Relaxed surfaces of PbSe (Fm-3m)

Miller indices refer to the conventional cell with roughly a = 6.1 Å. A slab's termination, or an adsorbate's site, needn't be the most stable one. Unless it was free, the lattice is the bulk crystal's, which may come from another functional.

A (110) slab with C added as an adsorbate (1 C, 8 Pb and 8 Se atoms, net moment 1.3 μB), relaxed in RPBE with the first 10 atoms held:
17
Lattice="6.2963 0 0 0 8.9043 0 0 0 23.3243" pbc="T T F"
Se 3.148 0 5.977
Pb 0 0 6.178
Pb 3.148 1.99 8.069
Se 0 2.113 8.117
Se 0 6.791 8.117
Pb 3.148 6.914 8.069
Pb 0 0 10.201
Se 3.148 0 10.181
Pb 0 4.452 10.623
Se 3.148 4.452 10.643
Se 0.031 2.373 12.768
Pb 3.046 2.534 12.798
Pb 3.046 6.379 12.791
Se 0.032 6.537 12.763
C 3.283 4.459 14.347
Pb 5.801 4.458 14.682
Se 2.365 4.466 15.923

A (100) slab (5 Pb and 5 Se atoms), relaxed in r2SCAN+rVV10:
10
Lattice="4.2859 0 0 0 4.2859 0 0 0 26.5423" pbc="T T F"
Pb 0 0 7.233
Se 2.143 2.143 7.198
Se 0 0 10.148
Pb 2.143 2.143 10.135
Pb 0 0 13.271
Se 2.143 2.143 13.271
Se 0 0 16.394
Pb 2.143 2.143 16.407
Pb 0 0 19.309
Se 2.143 2.143 19.345

A (210) slab (12 Pb and 12 Se atoms), relaxed in r2SCAN+rVV10:
24
Lattice="6.0612 0 0 -3.0306 6.7766 0 0 0 29.3285" pbc="T T F"
Se 3.031 3.947 7.168
Pb 0 3.996 7.282
Pb 3.031 6.513 8.41
Se 0 6.579 8.402
Pb 3.031 2.642 9.712
Se 0 2.693 9.825
Se 3.031 5.406 11.075
Pb 0 5.41 11.162
Pb 0 1.331 12.628
Se 3.031 1.323 12.671
Se 0 4.034 13.984
Pb 3.031 4.035 13.996
Se 0 0.032 15.345
Pb 3.031 0.031 15.333
Pb 0 2.735 16.701
Se 3.031 2.743 16.658
Pb 3.031 5.432 18.166
Se 0 5.436 18.254
Se 0 1.373 19.503
Pb 3.031 1.424 19.617
Pb 0 4.33 20.919
Se 3.031 4.263 20.926
Pb 0 0.07 22.047
Se 3.031 0.119 22.16

A (110) slab (14 Pb and 14 Se atoms), relaxed in r2SCAN+rVV10:
28
Lattice="6.0612 0 0 0 8.5718 0 0 0 29.4206" pbc="T T F"
Se 3.031 8.566 7.188
Pb 0 0.01 7.299
Pb 3.031 2.038 9.188
Se 0 2.098 9.197
Se 0 6.472 9.213
Pb 3.031 6.527 9.185
Pb 0 8.559 11.349
Se 3.031 8.565 11.27
Pb 0 4.319 11.428
Se 3.031 4.287 11.541
Se 0 2.167 13.637
Pb 3.031 2.182 13.627
Se 0 6.407 13.562
Pb 3.031 6.374 13.637
Pb 0 0.055 15.784
Pb 0 4.247 15.793
Se 3.031 4.261 15.784
Se 3.031 0.022 15.859
Se 0 2.142 17.88
Pb 3.031 2.109 17.993
Pb 3.031 6.442 18.072
Se 0 6.436 18.151
Se 3.031 4.331 20.224
Pb 0 4.391 20.233
Pb 0 8.473 20.235
Se 3.031 8.529 20.208
Pb 3.031 6.419 22.122
Se 0 6.435 22.233

A (311) slab (18 Pb and 18 Se atoms), relaxed in r2SCAN+rVV10:
36
Lattice="7.4234 0 0 2.4745 8.2069 0 0 0 30.8676" pbc="T T F"
Pb 0.055 0.024 7.346
Se 2.298 1.493 8.009
Se 3.515 5.702 8.012
Pb 5.936 7.139 8.927
Pb 4.83 3.111 8.997
Se 6.089 0.443 9.823
Se 7.301 4.483 9.842
Pb 1.165 1.948 10.681
Pb 2.359 5.968 10.678
Se 3.697 3.37 11.592
Se 4.931 7.466 11.615
Pb 6.181 4.866 12.566
Pb 4.926 0.752 12.679
Se 7.392 2.239 13.619
Se 8.615 6.365 13.621
Pb 2.466 3.757 14.543
Pb 3.685 7.825 14.524
Se 3.712 1.119 15.434
Se 4.949 5.223 15.434
Pb 6.213 2.62 16.344
Pb 7.432 6.688 16.325
Se 1.282 4.08 17.247
Se 2.506 8.206 17.248
Pb 2.497 1.487 18.189
Pb 3.717 5.579 18.302
Se 4.967 2.979 19.252
Se 6.201 7.075 19.276
Pb 6.259 0.291 20.187
Pb 7.539 4.477 20.19
Se 1.334 1.795 21.045
Se 2.597 5.962 21.026
Pb 3.962 3.306 21.94
Pb 5.068 7.334 21.87
Se 5.125 0.745 22.858
Se 6.383 4.743 22.856
Pb 7.368 2.215 23.521

A (111) slab (8 Pb and 8 Se atoms), relaxed in r2SCAN+rVV10:
16
Lattice="4.2859 0 0 0 7.4234 0 0 0 28.4177" pbc="T T F"
Pb 0 7.301 7.365
Se 2.143 1.185 8.698
Se 0 4.952 8.828
Pb 2.143 6.089 10.496
Pb 0 2.494 10.691
Se 2.143 3.658 12.353
Se 0 0.041 12.456
Pb 2.143 1.178 14.165
Pb 0 5.008 14.253
Se 2.143 6.145 15.962
Se 0 2.528 16.065
Pb 2.143 3.693 17.727
Pb 0 0.097 17.921
Se 2.143 1.234 19.589
Se 0 5.001 19.72
Pb 2.143 6.309 21.052

A (210) slab (24 Pb and 24 Se atoms), relaxed in r2SCAN+rVV10:
48
Lattice="6.0612 0 0 0 13.5532 0 0 0 30.6838" pbc="T T F"
Se 3.031 3.943 7.162
Pb 0 4.015 7.181
Se 0 6.543 8.406
Pb 3.031 6.494 8.455
Se 3.031 13.423 8.467
Pb 0 13.462 8.512
Se 0 2.537 9.646
Pb 3.031 2.498 9.638
Pb 0 9.381 9.811
Se 3.031 9.435 9.849
Pb 3.031 12.129 11.011
Se 0 12.162 11.026
Se 3.031 5.417 11.147
Pb 0 5.388 11.165
Se 0 8.126 12.351
Pb 3.031 8.153 12.42
Pb 0 1.313 12.674
Se 3.031 1.312 12.708
Pb 3.031 4.006 13.933
Se 0 4.014 13.962
Pb 0 10.849 14.032
Se 3.031 10.815 14.063
Se 0 13.539 15.273
Pb 3.031 13.543 15.292
Pb 0 6.787 15.392
Se 3.031 6.791 15.411
Se 0 9.514 16.621
Se 3.031 2.762 16.721
Pb 3.031 9.481 16.652
Pb 0 2.77 16.751
Se 0 5.465 17.976
Pb 3.031 5.463 18.01
Pb 0 12.177 18.264
Se 3.031 12.204 18.333
Se 0 1.36 19.537
Pb 3.031 1.388 19.519
Pb 0 8.201 19.673
Se 3.031 8.168 19.658
Se 0 10.895 20.835
Pb 3.031 10.948 20.873
Se 3.031 4.24 21.038
Pb 0 4.279 21.046
Pb 0 0.283 22.229
Se 0 6.907 22.217
Pb 3.031 6.868 22.172
Se 3.031 0.233 22.278
Se 0 2.833 23.522
Pb 3.031 2.762 23.502

A (100) slab (7 Pb and 7 Se atoms), relaxed in r2SCAN+rVV10 with the first 6 atoms held:
14
Lattice="4.2859 0 0 0 4.2859 0 0 0 32.6035" pbc="T T F"
Pb 0 0 13.271
Se 2.143 2.143 13.271
Se 0 0 16.302
Pb 2.143 2.143 16.302
Pb 0 0 19.332
Se 2.143 2.143 19.332
Pb 0 0 7.198
Se 2.143 2.143 7.163
Se 0 0 10.098
Pb 2.143 2.143 10.085
Se 0 0 22.505
Pb 2.143 2.143 22.519
Pb 0 0 25.405
Se 2.143 2.143 25.441

A (110) slab with O added as an adsorbate (1 O, 8 Pb and 8 Se atoms), relaxed in RPBE with the first 10 atoms held:
17
Lattice="6.2963 0 0 0 8.9043 0 0 0 23.3243" pbc="T T F"
Se 3.148 0 5.977
Pb 0 0 6.178
Pb 3.148 1.99 8.069
Se 0 2.113 8.117
Se 0 6.791 8.117
Pb 3.148 6.914 8.069
Pb 0 0 10.201
Se 3.148 0 10.181
Pb 0 4.452 10.623
Se 3.148 4.452 10.643
Pb 3.225 2.275 12.614
Pb 3.064 6.608 12.611
Se 0.24 2.336 12.723
Se 6.063 6.579 12.694
O 3.769 3.55 14.468
Pb 6.085 4.428 14.678
Se 2.85 5.037 15.069

A (110) slab with CO added as an adsorbate (1 C, 1 O, 8 Pb and 8 Se atoms), relaxed in RPBE with the first 10 atoms held:
18
Lattice="6.2963 0 0 0 8.9043 0 0 0 23.3243" pbc="T T F"
Se 3.148 0 5.977
Pb 0 0 6.178
Pb 3.148 1.99 8.069
Se 0 2.113 8.117
Se 0 6.791 8.117
Pb 3.148 6.914 8.069
Pb 0 0 10.201
Se 3.148 0 10.181
Pb 0 4.452 10.623
Se 3.148 4.452 10.643
Se 0.001 2.323 12.716
Se 0.001 6.58 12.716
Pb 3.148 2.458 12.76
Pb 3.15 6.445 12.761
Pb 0.008 4.45 14.662
Se 3.144 4.45 14.873
C 5.056 3.942 18.718
O 4.241 3.926 19.514
